Relaxed surfaces of AlCu6Ga (Pmm2)

Miller indices refer to the conventional cell with roughly a = 5.2 Å, b = 4.2 Å, c = 4.5 Å. A slab's termination, or an adsorbate's site, needn't be the most stable one. Unless it was free, the lattice is the bulk crystal's, which may come from another functional.

A (010) slab (2 Al, 12 Cu and 2 Ga atoms), relaxed in RPBE with the first 8 atoms held:
16
Lattice="4.5861 0 0 0 5.2733 0 0 0 20.5883" pbc="T T F"
Al 0.02 0 5.751
Cu 2.312 1.307 5.81
Cu 0.017 2.637 5.808
Cu 2.312 3.966 5.81
Cu 1.52 0 7.969
Cu 3.815 1.306 7.969
Ga 1.529 2.637 7.969
Cu 3.815 3.967 7.969
Al 0.002 0 10.126
Cu 2.304 1.324 10.121
Cu 0.009 2.637 10.099
Cu 2.304 3.949 10.121
Cu 1.505 0 12.249
Cu 3.808 1.322 12.246
Cu 3.808 3.952 12.246
Ga 1.507 2.637 12.444

A (010) slab with H added as an adsorbate (4 Al, 24 Cu, 4 Ga and 1 H atoms), relaxed in RPBE with the first 16 atoms held:
33
Lattice="4.5861 5.2733 0 -4.5861 5.2733 0 0 0 20.5883" pbc="T T F"
Ga 1.506 2.637 5.646
Ga 1.506 7.91 5.646
Cu -0.783 1.319 5.838
Cu -0.783 3.954 5.838
Cu -3.087 5.273 5.839
Cu 1.499 5.273 5.839
Cu -0.783 6.592 5.838
Cu -0.783 9.227 5.838
Cu -0.004 2.637 7.969
Cu -2.282 3.959 7.969
Cu 2.305 3.959 7.969
Al -0.003 5.273 7.969
Al 4.583 5.273 7.969
Cu -2.282 6.588 7.969
Cu 2.305 6.588 7.969
Cu -0.004 7.91 7.969
Cu -0.753 1.317 10.128
Ga 1.529 2.637 10.065
Cu -0.753 3.956 10.128
Cu -3.077 5.283 10.12
Cu 1.509 5.264 10.12
Cu -0.799 6.573 10.118
Ga 1.518 7.91 10.11
Cu -0.799 9.247 10.118
Cu 0.009 7.91 12.247
Cu -0.003 2.637 12.342
Cu -2.277 3.973 12.26
Cu 2.281 3.963 12.319
Al -0.022 5.306 12.295
Cu -2.305 6.583 12.319
Cu 2.309 6.573 12.26
Al -0.022 10.514 12.295
H 1.538 2.637 13.176

A (010) slab with H added as an adsorbate (4 Al, 24 Cu, 4 Ga and 1 H atoms), relaxed in RPBE with the first 16 atoms held:
33
Lattice="4.5861 5.2733 0 -4.5861 5.2733 0 0 0 20.5883" pbc="T T F"
Ga 1.506 2.637 5.646
Ga 1.506 7.91 5.646
Cu -0.783 1.319 5.838
Cu -0.783 3.954 5.838
Cu -3.087 5.273 5.839
Cu 1.499 5.273 5.839
Cu -0.783 6.592 5.838
Cu -0.783 9.227 5.838
Cu -0.004 2.637 7.969
Cu -2.282 3.959 7.969
Cu 2.305 3.959 7.969
Al -0.003 5.273 7.969
Al 4.583 5.273 7.969
Cu -2.282 6.588 7.969
Cu 2.305 6.588 7.969
Cu -0.004 7.91 7.969
Cu -0.8 1.309 10.101
Ga 1.543 2.637 10.119
Cu -0.8 3.964 10.101
Cu 1.517 5.231 10.116
Cu -3.069 5.316 10.116
Cu -0.766 6.565 10.109
Cu -0.766 9.255 10.109
Ga 1.474 7.91 10.164
Cu -0.053 2.637 12.249
Al -0.014 0.021 12.295
Cu -2.329 3.974 12.263
Al -0.014 5.252 12.295
Cu 2.257 6.573 12.263
Cu 2.275 3.972 12.351
Cu -2.311 6.574 12.351
Cu -0.056 7.91 12.36
H -1.607 7.91 13.21

A (010) slab with H added as an adsorbate (4 Al, 24 Cu, 4 Ga and 1 H atoms), relaxed in RPBE with the first 16 atoms held:
33
Lattice="4.5861 5.2733 0 -4.5861 5.2733 0 0 0 20.5883" pbc="T T F"
Cu 0.017 2.637 5.808
Cu -2.274 3.966 5.81
Cu 2.312 3.966 5.81
Al -4.566 5.273 5.751
Al 0.02 5.273 5.751
Cu -2.274 6.58 5.81
Cu 2.312 6.58 5.81
Cu 0.017 7.91 5.808
Cu -0.771 1.306 7.969
Ga 1.529 2.637 7.969
Cu -0.771 3.967 7.969
Cu -3.066 5.273 7.969
Cu 1.52 5.273 7.969
Cu -0.771 6.58 7.969
Ga 1.529 7.91 7.969
Cu -0.771 9.24 7.969
Cu 0.005 2.628 10.124
Cu -2.299 3.967 10.133
Cu 2.329 3.954 10.115
Al -4.585 5.273 10.075
Al 0.008 5.273 10.113
Cu -2.299 6.579 10.133
Cu 2.329 6.592 10.115
Cu 0.005 7.918 10.124
Cu -0.779 3.951 12.241
Cu 1.5 5.273 12.223
Cu -0.779 6.595 12.241
Cu -0.747 1.31 12.286
Cu -3.071 5.273 12.318
Cu -0.747 9.235 12.286
Ga 1.553 2.681 12.388
Ga 1.553 7.865 12.388
H 4.556 5.273 13.18

A (010) slab with CH3 added as an adsorbate (4 Al, 1 C, 24 Cu, 4 Ga and 3 H atoms), relaxed in RPBE with the first 16 atoms held:
36
Lattice="4.5861 5.2733 0 -4.5861 5.2733 0 0 0 20.5883" pbc="T T F"
Ga 1.506 2.637 5.646
Ga 1.506 7.91 5.646
Cu -0.783 1.319 5.838
Cu -0.783 3.954 5.838
Cu -3.087 5.273 5.839
Cu 1.499 5.273 5.839
Cu -0.783 6.592 5.838
Cu -0.783 9.227 5.838
Cu -0.004 2.637 7.969
Cu -2.282 3.959 7.969
Cu 2.305 3.959 7.969
Al -0.003 5.273 7.969
Al 4.583 5.273 7.969
Cu -2.282 6.588 7.969
Cu 2.305 6.588 7.969
Cu -0.004 7.91 7.969
Cu -0.776 1.293 10.075
Ga 1.523 2.643 10.079
Cu -3.09 5.273 10.086
Cu 1.483 5.273 10.145
Ga 1.523 7.904 10.079
Cu -0.776 9.254 10.075
Cu -0.779 3.99 10.178
Cu -0.779 6.556 10.178
Cu -0.01 2.613 12.215
Cu -2.341 3.954 12.219
Cu 2.304 3.952 12.213
Cu -2.341 6.592 12.219
Cu 2.304 6.594 12.213
Cu -0.01 7.933 12.215
Al 4.558 5.273 12.303
Al 0.003 5.273 12.662
C -0.148 5.273 14.701
H -1.194 5.273 15.037
H 0.354 4.379 15.096
H 0.354 6.168 15.096
